Relaxed structures: Fm-3m KCl(100) on I41/amd YPO4(110)

6 cells of KCl(100) on 4 of YPO4(110), with [001] along [001]; the film is strained by +3.7% and −3.5% in the plane and +0.3% along its normal. The learned potential PET-MAD placed the film on the substrate, for up to three pairs of terminations. DFT then relaxed up to 6 Å on each side of the interface, with the rest of the substrate held and the rest of the film rigid, and the same atoms of each slab alone.

The interface (36 Cl, 36 K, 128 O, 32 P and 32 Y atoms), relaxed in r2SCAN+rVV10:
264
Lattice="3.1755 5.1166 0 -16.4887 10.2332 0 0 0 50.4" pbc="T T F"
O -1.206 1.251 6.743
O -1.315 3.856 6.732
O -9.451 6.368 6.743
O -3.741 6.368 6.743
O -9.56 8.972 6.732
O -3.85 8.972 6.732
O -11.985 11.484 6.743
O -12.094 14.089 6.732
P -1.267 2.556 7.536
P -9.511 7.673 7.536
P -3.801 7.673 7.536
P -12.045 12.789 7.536
Y -5.393 5.115 7.739
Y 0.317 5.115 7.739
Y -13.637 10.232 7.739
Y -7.928 10.232 7.739
O -2.545 2.28 8.427
O 0.002 2.838 8.438
O -10.789 7.397 8.427
O -5.079 7.397 8.427
O -8.243 7.955 8.438
O -2.533 7.955 8.438
O -13.323 12.513 8.427
O -10.777 13.071 8.438
O -7.004 5.463 9.25
O -1.294 5.463 9.25
O -15.249 10.58 9.25
O -9.539 10.58 9.25
O -3.781 4.772 9.255
O 1.929 4.772 9.255
O -12.025 9.889 9.255
O -6.315 9.889 9.255
P -0.001 0.001 10.096
Y -4.122 2.558 10.066
Y 1.588 2.558 10.066
P -8.246 5.117 10.096
P -2.536 5.117 10.096
Y -12.367 7.675 10.066
Y -6.657 7.675 10.066
P -10.78 10.234 10.096
O -0.208 1.264 10.944
O -2.325 3.852 10.941
O -8.452 6.381 10.944
O -2.742 6.381 10.944
O -10.57 8.969 10.941
O -4.86 8.969 10.941
O -10.986 11.497 10.944
O -13.104 14.085 10.941
O -5.175 3.855 11.662
O 0.535 3.855 11.662
O -5.603 6.378 11.662
O 0.107 6.378 11.662
O -13.42 8.971 11.662
O -7.71 8.971 11.662
O -13.848 11.494 11.662
O -8.138 11.494 11.662
Y -1.267 2.558 12.518
P -5.389 5.117 12.518
P 0.321 5.117 12.518
Y -9.512 7.675 12.518
Y -3.802 7.675 12.518
P -13.634 10.233 12.518
P -7.924 10.233 12.518
Y -12.046 12.791 12.518
O -6.617 4.753 13.369
O -0.907 4.753 13.369
O -4.162 5.481 13.369
O 1.548 5.481 13.369
O -14.861 9.869 13.369
O -9.151 9.869 13.369
O -12.406 10.597 13.369
O -6.696 10.597 13.369
O 0.36 2.194 14.093
O -2.895 2.922 14.093
O -7.884 7.311 14.093
O -2.174 7.311 14.093
O -11.139 8.039 14.093
O -5.429 8.039 14.093
O -10.418 12.427 14.093
O -13.674 13.155 14.093
Y 0 0 14.944
P -4.122 2.558 14.944
P 1.588 2.558 14.944
Y -8.244 5.117 14.944
Y -2.534 5.117 14.944
P -12.367 7.675 14.944
P -6.657 7.675 14.944
Y -10.779 10.233 14.944
O -4.341 3.82 15.795
O 1.369 3.82 15.795
O -6.438 6.413 15.795
O -0.728 6.413 15.795
O -12.585 8.936 15.795
O -6.875 8.936 15.795
O -14.682 11.53 15.795
O -8.972 11.53 15.795
O -1.049 1.297 16.519
O -1.486 3.82 16.519
O -9.293 6.413 16.519
O -3.583 6.413 16.519
O -9.73 8.936 16.519
O -4.02 8.936 16.519
O -11.827 11.53 16.519
O -12.265 14.053 16.519
P -1.267 2.558 17.37
Y -5.389 5.117 17.37
Y 0.321 5.117 17.37
P -9.512 7.675 17.37
P -3.802 7.675 17.37
Y -13.634 10.233 17.37
Y -7.924 10.233 17.37
P -12.046 12.791 17.37
O -2.495 2.194 18.221
O -0.04 2.922 18.221
O -10.739 7.311 18.221
O -5.029 7.311 18.221
O -8.284 8.039 18.221
O -2.574 8.039 18.221
O -13.273 12.428 18.221
O -10.819 13.155 18.221
O -3.762 4.753 18.945
O 1.948 4.753 18.945
O -7.017 5.481 18.945
O -1.307 5.481 18.945
O -12.006 9.869 18.945
O -6.296 9.869 18.945
O -15.261 10.597 18.945
O -9.551 10.597 18.945
P 0 0 19.796
Y -4.122 2.558 19.796
Y 1.588 2.558 19.796
P -8.244 5.117 19.796
P -2.534 5.117 19.796
Y -12.367 7.675 19.796
Y -6.657 7.675 19.796
P -10.779 10.233 19.796
O -0.213 1.264 20.65
O -2.313 3.856 20.65
O -8.468 6.383 20.644
O -2.751 6.385 20.643
O -10.567 8.967 20.645
O -10.997 11.496 20.646
O -13.089 14.082 20.639
O -4.859 8.973 20.659
O -5.185 3.851 21.375
O 0.577 3.853 21.399
O -5.621 6.382 21.394
O 0.135 6.377 21.383
O -13.406 8.968 21.387
O -7.744 8.976 21.362
O -13.849 11.491 21.376
O -8.177 11.504 21.387
Y -1.254 2.569 22.246
P -5.375 5.113 22.237
P 0.369 5.124 22.244
Y -9.534 7.68 22.224
Y -3.799 7.653 22.247
P -13.638 10.233 22.233
P -7.974 10.229 22.224
Y -12.037 12.792 22.219
O -6.712 10.581 23.049
O -6.618 4.751 23.093
O -0.868 4.763 23.091
O -4.121 5.471 23.05
O 1.596 5.493 23.103
O -14.873 9.868 23.076
O -9.198 9.867 23.083
O -12.408 10.597 23.089
O -2.849 2.926 23.82
O -7.932 7.335 23.811
O -2.207 7.372 23.834
O -10.461 12.41 23.835
O -13.626 13.18 23.771
O 0.337 2.237 23.864
O -5.396 7.915 23.949
O -11.105 7.983 23.855
Y -5.123 10.213 24.528
P -4.133 2.677 24.695
Y -2.407 5.11 24.655
Y -16.429 10.244 24.688
Y -10.881 10.237 24.684
P -9.191 12.714 24.701
P -14.851 12.805 24.668
P -6.722 7.657 24.76
O -4.283 4.009 25.416
O -14.63 11.508 25.442
O -12.546 8.868 25.533
O -6.86 8.994 25.494
O -9.041 11.421 25.501
O 1.533 3.814 25.552
O -6.728 6.387 25.629
O -0.809 6.548 25.567
Cl -1.495 4.019 27.081
Cl -11.499 11.111 27.406
K -8.294 9.708 27.681
Cl -16.294 10.211 27.666
K 0.39 6.475 27.85
K -14.372 12.572 27.849
Cl -9.951 7.182 27.964
K -12.86 8.396 28.011
K -3.779 5.846 28.143
K -7.356 5.46 28.252
Cl -5.822 8.059 28.399
Cl -2.051 8.314 28.396
K -16.023 10.214 31.042
Cl -14.405 12.755 31.021
Cl -2.246 1.575 31.075
K -10.284 6.97 31.094
Cl -13.237 8.62 31.082
Cl -8.843 9.623 31.11
K -11.566 11.126 31.113
K -0.745 4.185 31.162
Cl -3.373 5.856 31.239
K -5.044 3.356 31.29
Cl -7.624 5.3 31.298
K -6.059 7.865 31.295
K -2.213 1.741 34.289
Cl -4.961 3.447 34.289
Cl -0.625 4.299 34.289
K -7.709 5.152 34.289
K -3.373 6.005 34.289
Cl -10.457 6.858 34.289
Cl -6.122 7.71 34.289
K -13.206 8.563 34.289
K -8.87 9.416 34.289
Cl -15.954 10.269 34.289
Cl -11.618 11.121 34.289
K -14.366 12.827 34.289
Cl -2.213 1.741 37.419
K -4.961 3.447 37.419
K -0.625 4.299 37.419
Cl -7.709 5.152 37.419
Cl -3.373 6.005 37.419
K -10.457 6.858 37.419
K -6.122 7.71 37.419
Cl -13.206 8.563 37.419
Cl -8.87 9.416 37.419
K -15.954 10.269 37.419
K -11.618 11.121 37.419
Cl -14.366 12.827 37.419
K -2.204 1.742 40.545
Cl -4.958 3.451 40.546
Cl -0.623 4.304 40.546
K -7.7 5.153 40.545
K -3.364 6.006 40.545
Cl -10.455 6.862 40.546
Cl -6.119 7.715 40.546
K -13.196 8.564 40.545
K -8.86 9.417 40.545
Cl -15.951 10.273 40.546
Cl -11.615 11.126 40.546
K -14.357 12.828 40.545
K -4.96 3.445 43.641
K -0.624 4.298 43.641
K -10.457 6.856 43.641
K -6.121 7.709 43.641
K -15.953 10.267 43.641
K -11.617 11.12 43.641
Cl -2.214 1.74 43.668
Cl -7.71 5.151 43.668
Cl -3.374 6.004 43.668
Cl -13.206 8.562 43.668
Cl -8.87 9.415 43.668
Cl -14.367 12.826 43.668

The strained slab of Fm-3m KCl(100) alone (36 Cl and 36 K atoms), relaxed in r2SCAN+rVV10:
72
Lattice="3.1755 5.1166 0 -16.4887 10.2332 0 0 0 28.8" pbc="T T F"
K -2.213 1.739 6.615
Cl -4.965 3.448 6.589
Cl -0.632 4.302 6.594
K -7.702 5.138 6.611
K -3.38 6.011 6.618
Cl -10.467 6.857 6.59
Cl -6.126 7.705 6.587
K -13.208 8.564 6.613
K -8.872 9.411 6.616
Cl -15.959 10.27 6.587
Cl -11.624 11.122 6.593
K -14.368 12.827 6.616
Cl -2.211 1.738 9.712
K -4.954 3.441 9.707
K -0.62 4.297 9.709
Cl -7.71 5.144 9.706
Cl -3.375 6.003 9.711
K -10.459 6.848 9.706
K -6.125 7.704 9.706
Cl -13.211 8.56 9.709
Cl -8.874 9.409 9.709
K -15.949 10.262 9.708
K -11.618 11.116 9.71
Cl -14.367 12.823 9.711
K -2.216 1.74 12.834
Cl -4.964 3.446 12.834
Cl -0.628 4.298 12.834
K -7.712 5.151 12.834
K -3.376 6.004 12.834
Cl -10.46 6.857 12.834
Cl -6.124 7.71 12.834
K -13.208 8.562 12.834
K -8.872 9.415 12.834
Cl -15.956 10.268 12.834
Cl -11.62 11.121 12.834
K -14.369 12.826 12.834
Cl -2.216 1.74 15.964
K -4.964 3.446 15.964
K -0.628 4.298 15.964
Cl -7.712 5.151 15.964
Cl -3.376 6.004 15.964
K -10.46 6.857 15.964
K -6.124 7.71 15.964
Cl -13.208 8.562 15.964
Cl -8.872 9.415 15.964
K -15.956 10.268 15.964
K -11.62 11.121 15.964
Cl -14.369 12.826 15.964
K -2.206 1.741 19.091
Cl -4.961 3.45 19.091
Cl -0.625 4.303 19.091
K -7.702 5.152 19.091
K -3.367 6.005 19.091
Cl -10.457 6.862 19.091
Cl -6.121 7.714 19.091
K -13.199 8.563 19.091
K -8.863 9.416 19.091
Cl -15.954 10.273 19.091
Cl -11.618 11.125 19.091
K -14.359 12.827 19.091
Cl -2.216 1.739 22.213
K -4.963 3.444 22.186
K -0.627 4.297 22.186
Cl -7.712 5.15 22.213
Cl -3.377 6.003 22.213
K -10.459 6.855 22.186
K -6.123 7.708 22.186
Cl -13.209 8.561 22.213
Cl -8.873 9.414 22.213
K -15.955 10.266 22.186
K -11.619 11.119 22.186
Cl -14.369 12.825 22.213
